Relaxed structures: I-42d CuAlSe2(110) on I-42d CuAlS2(101)

3 cells of CuAlSe2(110) on 4 of CuAlS2(101), with [001] along [010]; the film is strained by −1.0% and −4.2% in the plane and +2.6% along its normal. The learned potential PET-MAD placed the film on the substrate, for up to three pairs of terminations. DFT then relaxed up to 6 Å on each side of the interface, with the rest of the substrate held and the rest of the film rigid, and the same atoms of each slab alone.

The interface (68 Al, 68 Cu, 64 S and 72 Se atoms), relaxed in r2SCAN+rVV10:
272
Lattice="10.5544 0 0 5.2772 11.7037 0 0 0 56" pbc="T T F"
S 3.625 3.98 6.851
S 8.902 3.98 6.851
S 6.263 9.832 6.851
S 11.54 9.832 6.851
Cu 5.18 2.683 7.46
Cu 10.457 2.683 7.46
Cu 7.819 8.535 7.46
Cu 13.096 8.535 7.46
Cu 4.951 5.254 8.089
Cu 10.228 5.254 8.089
Cu 7.59 11.106 8.089
Cu 12.867 11.106 8.089
S 1.429 1.525 8.39
S 6.707 1.525 8.39
S 4.068 7.377 8.39
S 9.345 7.377 8.39
Al 2.724 3.387 8.793
Al 8.001 3.387 8.793
Al 5.362 9.239 8.793
Al 10.639 9.239 8.793
S 6.666 5.112 9.507
S 11.944 5.112 9.507
S 9.305 10.964 9.507
S 14.582 10.964 9.507
Al 5.268 1.062 10.089
Al 10.545 1.062 10.089
Al 7.907 6.914 10.089
Al 13.184 6.914 10.089
S 3.947 2.801 10.646
S 9.224 2.801 10.646
S 6.585 8.653 10.646
S 11.863 8.653 10.646
Cu 5.276 4.571 11.25
Cu 10.553 4.571 11.25
Cu 7.914 10.423 11.25
Cu 13.192 10.423 11.25
S 1.284 0.474 11.845
S 6.562 0.474 11.845
S 3.923 6.326 11.845
S 9.2 6.326 11.845
Cu 2.639 2.234 12.434
Cu 7.916 2.234 12.434
Cu 5.277 8.086 12.434
Cu 10.554 8.086 12.434
S 6.597 4.01 13.054
S 11.874 4.01 13.054
S 9.235 9.862 13.054
S 14.512 9.862 13.054
Al 2.639 5.755 13.611
Al 7.916 5.755 13.611
Al 5.277 11.607 13.611
Al 10.554 11.607 13.611
S 3.993 1.663 14.2
S 9.27 1.663 14.2
S 6.631 7.515 14.2
S 11.908 7.515 14.2
Al 5.277 3.424 14.789
Al 10.554 3.424 14.789
Al 7.916 9.276 14.789
Al 13.193 9.276 14.789
S 3.958 5.169 15.347
S 9.235 5.169 15.347
S 6.597 11.02 15.347
S 11.874 11.02 15.347
Cu 2.639 1.093 15.967
Cu 7.916 1.093 15.967
Cu 5.277 6.945 15.967
Cu 10.554 6.945 15.967
S 6.562 2.853 16.555
S 11.839 2.853 16.555
S 9.2 8.705 16.555
S 14.477 8.705 16.555
Cu 2.639 4.614 17.144
Cu 7.916 4.614 17.144
Cu 5.277 10.466 17.144
Cu 10.554 10.466 17.144
S 3.958 0.538 17.764
S 9.235 0.538 17.764
S 6.597 6.39 17.764
S 11.874 6.39 17.764
Al 5.277 2.283 18.322
Al 10.554 2.283 18.322
Al 7.916 8.134 18.322
Al 13.193 8.134 18.322
S 3.993 4.043 18.91
S 9.27 4.043 18.91
S 6.631 9.895 18.91
S 11.908 9.895 18.91
Al 13.175 11.678 19.446
Al 5.293 5.794 19.513
Al 10.557 5.806 19.51
Al 7.914 11.651 19.519
S 4.005 7.572 20.033
S 1.318 1.684 20.103
S 6.581 1.696 20.07
S 9.194 7.535 20.061
Cu 10.422 9.378 20.581
Cu 2.683 3.44 20.702
Cu 7.976 3.42 20.711
Cu 5.361 9.306 20.758
S 14.517 11.134 21.143
S 11.884 5.212 21.235
S 6.594 5.174 21.266
S 9.137 11.107 21.35
Cu 13.179 7.036 21.781
Cu 5.27 1.155 21.874
Cu 7.851 7.002 21.869
Cu 10.662 1.071 21.992
S 11.844 8.835 22.264
S 9.3 2.846 22.508
S 3.958 2.909 22.557
S 6.566 8.746 22.658
Al 12.986 10.72 22.719
Al 10.604 4.642 23.013
Al 5.302 4.692 23.052
Al 7.99 10.423 23.195
S 3.996 6.447 23.508
S 9.305 6.373 23.517
S 6.529 0.615 23.697
S 1.399 0.478 23.92
Al 10.541 8.159 23.991
Al 8.011 2.195 24.247
Al 4.917 8.326 24.228
Al 2.747 2.327 24.384
S 14.359 10.257 24.382
S 11.988 4.089 24.733
S 6.765 4.065 24.759
S 9.237 9.737 24.924
Se 12.259 7.919 25.595
Al 5.313 11.316 25.794
Se 4.242 1.551 26.231
Se 9.339 1.611 26.258
Cu 11.051 9.928 26.349
Se 3.944 5.31 26.538
Al 5.491 3.602 26.602
Cu 10.774 3.559 26.574
Se 9.37 5.506 26.682
Se 5.122 8.873 26.724
Al 11.611 6.153 26.983
Cu 5.512 6.575 27.506
Se 6.819 11.329 28.025
Al 3.028 1.402 28.34
Al 13.712 8.978 28.296
Se 12.181 10.896 28.264
Cu 8.216 1.228 28.391
Se 6.872 3.221 28.535
Se 1.591 3.282 28.567
Al 8.324 5.105 28.712
Cu 2.958 5.246 28.677
Se 7.207 7.197 28.881
Se 12.247 7.221 28.989
Cu 7.816 9.532 29.046
Cu 5.866 11 30.292
Se 4.264 1.217 30.419
Al 11.039 11.048 30.446
Se 9.534 1.172 30.496
Se 4.317 9.162 30.467
Cu 5.645 3.15 30.591
Al 10.923 3.091 30.588
Se 4.357 5.153 30.637
Al 5.605 7.179 30.624
Se 9.564 9.166 30.57
Se 9.627 5.058 30.664
Cu 10.715 7.128 30.79
Cu 3.034 1.26 32.588
Al 8.299 1.264 32.585
Se 1.671 3.217 32.573
Se 6.944 3.208 32.598
Al 3.022 5.165 32.585
Cu 8.311 5.162 32.588
Se 6.948 7.118 32.573
Se 12.221 7.109 32.598
Al 8.299 9.066 32.585
Cu 13.588 9.063 32.588
Se 6.944 11.01 32.598
Se 12.225 11.02 32.573
Se 4.309 1.267 34.622
Se 9.583 1.257 34.597
Al 5.66 3.214 34.609
Cu 10.95 3.213 34.606
Se 4.306 5.159 34.597
Se 9.586 5.168 34.622
Cu 5.673 7.114 34.606
Al 10.937 7.115 34.609
Se 4.309 9.069 34.622
Se 9.583 9.06 34.597
Al 5.66 11.016 34.609
Cu 10.95 11.015 34.606
Al 3.022 1.264 36.631
Cu 8.311 1.26 36.633
Se 1.667 3.208 36.644
Se 6.948 3.217 36.619
Cu 3.034 5.162 36.633
Al 8.299 5.165 36.631
Se 6.944 7.109 36.644
Se 12.225 7.118 36.619
Cu 8.311 9.063 36.633
Al 13.576 9.066 36.631
Se 6.948 11.02 36.619
Se 12.221 11.01 36.644
Se 4.306 1.257 38.643
Se 9.583 5.159 38.643
Se 4.306 9.06 38.643
Se 9.586 1.267 38.667
Cu 5.672 3.213 38.651
Al 10.937 3.214 38.655
Se 4.309 5.168 38.667
Al 5.66 7.115 38.655
Cu 10.95 7.114 38.651
Se 9.586 9.069 38.667
Cu 5.673 11.015 38.651
Al 10.937 11.016 38.655
Cu 3.034 1.26 40.679
Al 8.299 1.264 40.676
Se 1.671 3.217 40.664
Se 6.944 3.208 40.689
Al 3.022 5.165 40.676
Cu 8.311 5.162 40.679
Se 6.948 7.118 40.664
Se 12.221 7.109 40.689
Al 8.299 9.066 40.676
Cu 13.588 9.063 40.679
Se 6.944 11.01 40.689
Se 12.225 11.02 40.664
Se 4.309 1.267 42.712
Se 9.583 1.257 42.688
Al 5.66 3.214 42.7
Cu 10.95 3.213 42.697
Se 4.306 5.159 42.688
Se 9.586 5.168 42.712
Cu 5.673 7.114 42.697
Al 10.937 7.115 42.7
Se 4.309 9.069 42.712
Se 9.583 9.06 42.688
Al 5.66 11.016 42.7
Cu 10.95 11.015 42.697
Al 3.026 1.291 44.712
Cu 8.306 1.253 44.727
Se 1.643 3.208 44.727
Se 6.955 3.233 44.729
Cu 3.029 5.154 44.727
Al 8.304 5.192 44.712
Se 6.92 7.109 44.727
Se 12.232 7.134 44.729
Cu 8.306 9.055 44.727
Al 13.581 9.093 44.712
Se 6.955 11.036 44.729
Se 12.197 11.011 44.727
Se 9.623 1.168 46.726
Se 4.375 1.31 46.664
Se 4.346 5.069 46.726
Se 9.652 5.212 46.664
Se 9.623 8.97 46.726
Se 4.375 9.113 46.664
Al 10.892 3.171 46.754
Al 5.614 7.072 46.754
Al 10.892 10.973 46.754
Cu 5.987 3.165 46.994
Cu 11.264 7.066 46.994
Cu 5.987 10.967 46.994
Cu 2.552 1.168 48.119
Cu 7.829 5.069 48.119
Cu 13.106 8.97 48.119
Al 7.754 1.429 48.154
Al 2.477 5.331 48.154
Al 7.754 9.232 48.154
Se 1.551 3.254 48.778
Se 6.828 7.155 48.778
Se 12.105 11.056 48.778
Se 6.883 3.257 49.2
Se 12.16 7.158 49.2
Se 6.883 11.059 49.2

The strained slab of I-42d CuAlSe2(110) alone (36 Al, 36 Cu and 72 Se atoms), relaxed in r2SCAN+rVV10:
144
Lattice="10.5544 0 0 5.2772 11.7037 0 0 0 38.4" pbc="T T F"
Se 9.548 1.32 7.62
Se 4.271 5.221 7.62
Se 9.548 9.122 7.62
Se 4.211 1.313 8.052
Se 9.488 5.214 8.052
Se 4.211 9.115 8.052
Cu 10.491 3.13 8.706
Al 5.132 3.394 8.69
Cu 5.214 7.031 8.706
Al 10.409 7.295 8.69
Cu 10.491 10.932 8.706
Al 5.132 11.196 8.69
Cu 8.637 1.22 9.819
Cu 3.36 5.121 9.819
Cu 8.637 9.023 9.819
Al 3 1.223 10.082
Se 7.01 3.117 10.106
Al 8.277 5.124 10.082
Se 12.287 7.018 10.106
Al 13.555 9.025 10.082
Se 7.01 10.919 10.106
Se 1.754 3.263 10.172
Se 7.031 7.164 10.172
Se 12.309 11.066 10.172
Se 4.298 1.271 12.11
Se 9.605 1.289 12.101
Cu 5.691 3.217 12.111
Al 10.959 3.248 12.134
Se 4.328 5.191 12.101
Se 9.575 5.172 12.11
Al 5.682 7.15 12.134
Cu 10.968 7.118 12.111
Se 4.298 9.073 12.11
Se 9.605 9.092 12.101
Cu 5.691 11.019 12.111
Al 10.959 11.051 12.134
Cu 3.055 1.27 14.145
Al 8.32 1.273 14.143
Se 1.692 3.227 14.13
Al 3.043 5.175 14.143
Cu 8.332 5.171 14.145
Se 6.969 7.128 14.13
Al 8.32 9.076 14.143
Cu 13.609 9.072 14.145
Se 12.246 11.029 14.13
Se 6.965 3.217 14.156
Se 12.242 7.118 14.156
Se 6.965 11.02 14.156
Se 4.33 1.277 16.179
Se 9.604 1.267 16.155
Al 5.681 3.224 16.166
Cu 10.971 3.223 16.163
Se 4.327 5.168 16.155
Se 9.607 5.178 16.179
Cu 5.694 7.124 16.163
Al 10.959 7.125 16.166
Se 4.33 9.079 16.179
Se 9.604 9.069 16.155
Al 5.681 11.026 16.166
Cu 10.971 11.025 16.163
Al 3.043 1.273 18.188
Cu 8.332 1.27 18.191
Se 1.688 3.217 18.201
Se 6.969 3.227 18.176
Cu 3.055 5.171 18.191
Al 8.32 5.175 18.188
Se 6.965 7.118 18.201
Se 12.246 7.128 18.176
Cu 8.332 9.072 18.191
Al 13.598 9.076 18.188
Se 6.969 11.029 18.176
Se 12.242 11.02 18.201
Se 4.327 1.267 20.2
Se 9.607 1.277 20.224
Cu 5.694 3.223 20.209
Al 10.959 3.224 20.212
Se 4.33 5.178 20.224
Se 9.604 5.168 20.2
Al 5.681 7.125 20.212
Cu 10.971 7.124 20.209
Se 4.327 9.069 20.2
Se 9.607 9.079 20.224
Cu 5.694 11.025 20.209
Al 10.959 11.026 20.212
Cu 3.055 1.27 22.236
Al 8.32 1.273 22.234
Se 1.692 3.227 22.221
Se 6.965 3.217 22.247
Al 3.043 5.175 22.234
Cu 8.332 5.171 22.236
Se 6.969 7.128 22.221
Se 12.242 7.118 22.247
Al 8.32 9.076 22.234
Cu 13.609 9.072 22.236
Se 6.965 11.02 22.247
Se 12.246 11.029 22.221
Se 9.604 1.267 24.246
Se 4.327 5.168 24.246
Se 9.604 9.069 24.246
Se 4.33 1.277 24.27
Al 5.681 3.224 24.257
Cu 10.971 3.223 24.254
Se 9.607 5.178 24.27
Cu 5.694 7.124 24.254
Al 10.959 7.125 24.257
Se 4.33 9.079 24.27
Al 5.681 11.026 24.257
Cu 10.971 11.025 24.254
Al 3.048 1.3 26.27
Cu 8.327 1.263 26.284
Se 1.664 3.218 26.284
Se 6.976 3.243 26.286
Cu 3.05 5.164 26.284
Al 8.325 5.202 26.27
Se 6.941 7.119 26.284
Se 12.253 7.144 26.286
Cu 8.327 9.065 26.284
Al 13.602 9.103 26.27
Se 6.976 11.045 26.286
Se 12.219 11.02 26.284
Se 4.396 1.32 28.222
Se 9.673 5.221 28.222
Se 4.396 9.123 28.222
Se 9.644 1.178 28.284
Al 10.913 3.181 28.311
Se 4.367 5.079 28.284
Al 5.635 7.082 28.311
Se 9.644 8.98 28.284
Al 10.913 10.983 28.311
Cu 6.008 3.175 28.552
Cu 11.285 7.076 28.552
Cu 6.008 10.977 28.552
Cu 2.573 1.178 29.676
Al 7.775 1.439 29.711
Cu 7.85 5.079 29.676
Al 2.498 5.34 29.711
Cu 13.127 8.98 29.676
Al 7.775 9.242 29.711
Se 1.572 3.264 30.336
Se 6.849 7.165 30.336
Se 12.126 11.066 30.336
Se 6.904 3.267 30.757
Se 12.181 7.168 30.757
Se 6.904 11.069 30.757

The interface (68 Al, 68 Cu, 64 S and 72 Se atoms), relaxed in r2SCAN+rVV10:
272
Lattice="10.5544 0 0 5.2772 11.7037 0 0 0 56" pbc="T T F"
S 1.328 1.626 6.829
S 6.605 1.626 6.829
S 3.966 7.478 6.829
S 9.243 7.478 6.829
S 6.584 5.178 7.761
S 11.861 5.178 7.761
S 9.223 11.03 7.761
S 14.5 11.03 7.761
Al 2.225 3.203 7.987
Al 7.502 3.203 7.987
Al 4.864 9.055 7.987
Al 10.141 9.055 7.987
Al 5.288 0.973 8.466
Al 10.565 0.973 8.466
Al 7.927 6.825 8.466
Al 13.204 6.825 8.466
S 4.05 2.791 9.17
S 9.327 2.791 9.17
S 6.689 8.643 9.17
S 11.966 8.643 9.17
Cu 5.434 4.574 9.629
Cu 10.711 4.574 9.629
Cu 8.072 10.426 9.629
Cu 13.349 10.426 9.629
S 1.29 0.417 10.283
S 6.567 0.417 10.283
S 3.929 6.269 10.283
S 9.206 6.269 10.283
Cu 2.597 2.208 10.832
Cu 7.874 2.208 10.832
Cu 5.235 8.059 10.832
Cu 10.512 8.059 10.832
S 6.609 4.004 11.509
S 11.886 4.004 11.509
S 9.248 9.855 11.509
S 14.525 9.855 11.509
Al 2.639 5.755 12.057
Al 7.916 5.755 12.057
Al 5.277 11.607 12.057
Al 10.554 11.607 12.057
S 3.993 1.663 12.646
S 9.27 1.663 12.646
S 6.631 7.515 12.646
S 11.908 7.515 12.646
Al 5.277 3.424 13.235
Al 10.554 3.424 13.235
Al 7.916 9.276 13.235
Al 13.193 9.276 13.235
S 3.958 5.169 13.793
S 9.235 5.169 13.793
S 6.597 11.02 13.793
S 11.874 11.02 13.793
Cu 2.639 1.093 14.412
Cu 7.916 1.093 14.412
Cu 5.277 6.945 14.412
Cu 10.554 6.945 14.412
S 6.562 2.853 15.001
S 11.839 2.853 15.001
S 9.2 8.705 15.001
S 14.477 8.705 15.001
Cu 2.639 4.614 15.59
Cu 7.916 4.614 15.59
Cu 5.277 10.466 15.59
Cu 10.554 10.466 15.59
S 3.958 0.538 16.21
S 9.235 0.538 16.21
S 6.597 6.39 16.21
S 11.874 6.39 16.21
Al 5.277 2.283 16.767
Al 10.554 2.283 16.767
Al 7.916 8.134 16.767
Al 13.193 8.134 16.767
S 3.993 4.043 17.356
S 9.27 4.043 17.356
S 6.631 9.895 17.356
S 11.908 9.895 17.356
Al 5.277 5.803 17.945
Al 10.554 5.803 17.945
Al 7.916 11.655 17.945
Al 13.193 11.655 17.945
S 1.319 1.696 18.503
S 6.596 1.696 18.503
S 3.958 7.548 18.503
S 9.235 7.548 18.503
Cu 2.639 3.472 19.123
Cu 7.916 3.472 19.123
Cu 5.277 9.324 19.123
Cu 10.554 9.324 19.123
S 6.539 5.229 19.738
S 11.853 5.236 19.719
S 9.223 11.084 19.68
S 14.533 11.113 19.655
Cu 5.266 1.164 20.305
Cu 7.915 6.973 20.301
Cu 13.251 6.955 20.341
Cu 10.595 1.165 20.351
S 4.008 2.957 20.945
S 9.287 2.952 20.901
S 6.523 8.708 20.948
S 11.854 8.725 20.865
Al 13.144 10.51 21.312
Al 7.856 10.475 21.363
Al 10.634 4.65 21.533
Al 5.289 4.714 21.562
S 6.764 0.641 21.961
S 1.558 0.658 22.014
S 9.241 6.359 22.081
S 3.898 6.4 22.219
Al 10.5 8.167 22.6
Al 8.076 2.369 22.716
Al 5.143 8.219 22.713
Al 2.865 2.361 22.797
S 9.085 9.854 23.109
S 14.414 10.025 23.056
Cu 10.402 0.114 23.238
S 6.697 4.12 23.27
S 12.061 4.145 23.27
Cu 10.457 11.567 23.255
Cu 8.037 5.832 23.937
Cu 12.851 6.187 24.064
S 4.37 1.592 24.396
S 9.46 1.729 24.357
Cu 12.832 9.386 24.481
S 11.329 7.824 24.574
Cu 7.622 9.16 24.654
S 5.864 7.856 24.779
Cu 11.055 3.089 25.039
Cu 6.022 2.93 25.095
Se 8.387 6.299 26.218
Cu 9.755 8.253 26.262
Cu 9.103 0.685 26.39
Al 3.714 0.934 26.497
Se 3.011 6.31 26.51
Al 4.335 8.35 26.462
Se 13.482 10.252 26.553
Se 8.233 10.367 26.578
Se 7.691 2.617 26.747
Se 2.167 2.681 26.705
Al 9.447 4.271 26.684
Cu 3.864 4.171 27.102
Cu 7.058 6.39 28.216
Se 5.281 0.549 28.368
Se 10.601 0.516 28.489
Al 12.102 6.404 28.452
Se 5.605 8.283 28.497
Se 10.737 8.36 28.5
Al 6.812 10.327 28.52
Cu 12.085 10.331 28.486
Se 10.64 4.516 28.729
Se 5.488 4.561 28.702
Al 6.572 2.474 28.796
Cu 1.322 2.483 28.915
Cu 4.204 0.52 30.52
Se 8.017 6.463 30.545
Se 13.308 6.486 30.54
Cu 4.231 8.383 30.484
Al 9.451 8.363 30.535
Al 9.433 0.51 30.56
Se 8.071 2.461 30.623
Al 4.088 4.552 30.629
Se 8.066 10.311 30.566
Se 13.32 10.296 30.566
Se 2.862 2.51 30.665
Cu 9.301 4.493 30.703
Se 5.421 0.56 32.614
Se 10.702 0.569 32.589
Al 1.499 2.517 32.601
Cu 6.788 2.514 32.604
Se 5.425 4.471 32.589
Se 10.698 4.461 32.614
Al 6.776 6.418 32.601
Cu 12.065 6.415 32.604
Se 5.421 8.362 32.614
Se 10.703 8.372 32.589
Cu 6.788 10.316 32.604
Al 12.053 10.319 32.601
Al 4.137 0.566 34.625
Cu 9.427 0.565 34.622
Se 2.783 2.511 34.613
Se 8.063 2.52 34.637
Cu 4.15 4.466 34.622
Al 9.415 4.467 34.625
Se 8.06 6.412 34.613
Se 13.341 6.421 34.637
Al 4.137 8.368 34.625
Cu 9.427 8.367 34.622
Se 8.063 10.323 34.637
Se 13.337 10.313 34.613
Se 5.425 0.569 36.635
Cu 1.511 2.514 36.649
Al 6.776 2.517 36.647
Se 10.703 4.471 36.635
Cu 6.788 6.415 36.649
Al 12.053 6.418 36.647
Se 5.425 8.372 36.635
Al 6.776 10.319 36.647
Cu 12.065 10.316 36.649
Se 10.698 0.56 36.66
Se 5.421 4.461 36.66
Se 10.698 8.362 36.66
Cu 4.15 0.565 38.667
Al 9.415 0.566 38.67
Se 2.786 2.52 38.683
Se 8.06 2.511 38.659
Al 4.137 4.467 38.67
Cu 9.427 4.466 38.667
Se 8.063 6.421 38.683
Se 13.337 6.412 38.659
Cu 4.15 8.367 38.667
Al 9.415 8.368 38.67
Se 8.06 10.313 38.659
Se 13.341 10.323 38.683
Se 5.421 0.56 40.705
Se 10.702 0.569 40.68
Al 1.499 2.517 40.692
Cu 6.788 2.514 40.695
Se 5.425 4.471 40.68
Se 10.698 4.461 40.705
Al 6.776 6.418 40.692
Cu 12.065 6.415 40.695
Se 5.421 8.362 40.705
Se 10.703 8.372 40.68
Cu 6.788 10.316 40.695
Al 12.053 10.319 40.692
Al 4.137 0.566 42.716
Cu 9.427 0.565 42.713
Se 2.783 2.511 42.704
Se 8.063 2.52 42.728
Cu 4.15 4.466 42.713
Al 9.415 4.467 42.716
Se 8.06 6.412 42.704
Se 13.341 6.421 42.728
Al 4.137 8.368 42.716
Cu 9.427 8.367 42.713
Se 8.063 10.323 42.728
Se 13.337 10.313 42.704
Se 5.432 0.585 44.745
Se 10.674 0.56 44.743
Cu 1.506 2.506 44.743
Al 6.781 2.544 44.728
Se 5.397 4.462 44.743
Se 10.709 4.487 44.745
Cu 6.783 6.408 44.743
Al 12.058 6.445 44.728
Se 5.432 8.388 44.745
Se 10.674 8.363 44.743
Al 6.781 10.347 44.728
Cu 12.06 10.309 44.743
Se 2.822 2.421 46.742
Se 8.129 2.564 46.68
Se 8.1 6.322 46.742
Se 13.406 6.465 46.68
Se 13.377 10.224 46.742
Se 8.129 10.366 46.68
Al 9.369 0.523 46.77
Al 4.091 4.424 46.77
Al 9.369 8.325 46.77
Cu 4.464 0.517 47.01
Cu 9.741 4.418 47.01
Cu 4.464 8.32 47.01
Cu 6.306 2.421 48.134
Cu 11.583 6.323 48.134
Cu 6.306 10.224 48.134
Al 11.508 2.683 48.169
Al 6.231 6.584 48.169
Al 11.508 10.485 48.169
Se 10.582 0.606 48.794
Se 5.305 4.507 48.794
Se 10.582 8.409 48.794
Se 5.36 0.609 49.216
Se 10.637 4.511 49.216
Se 5.36 8.412 49.216
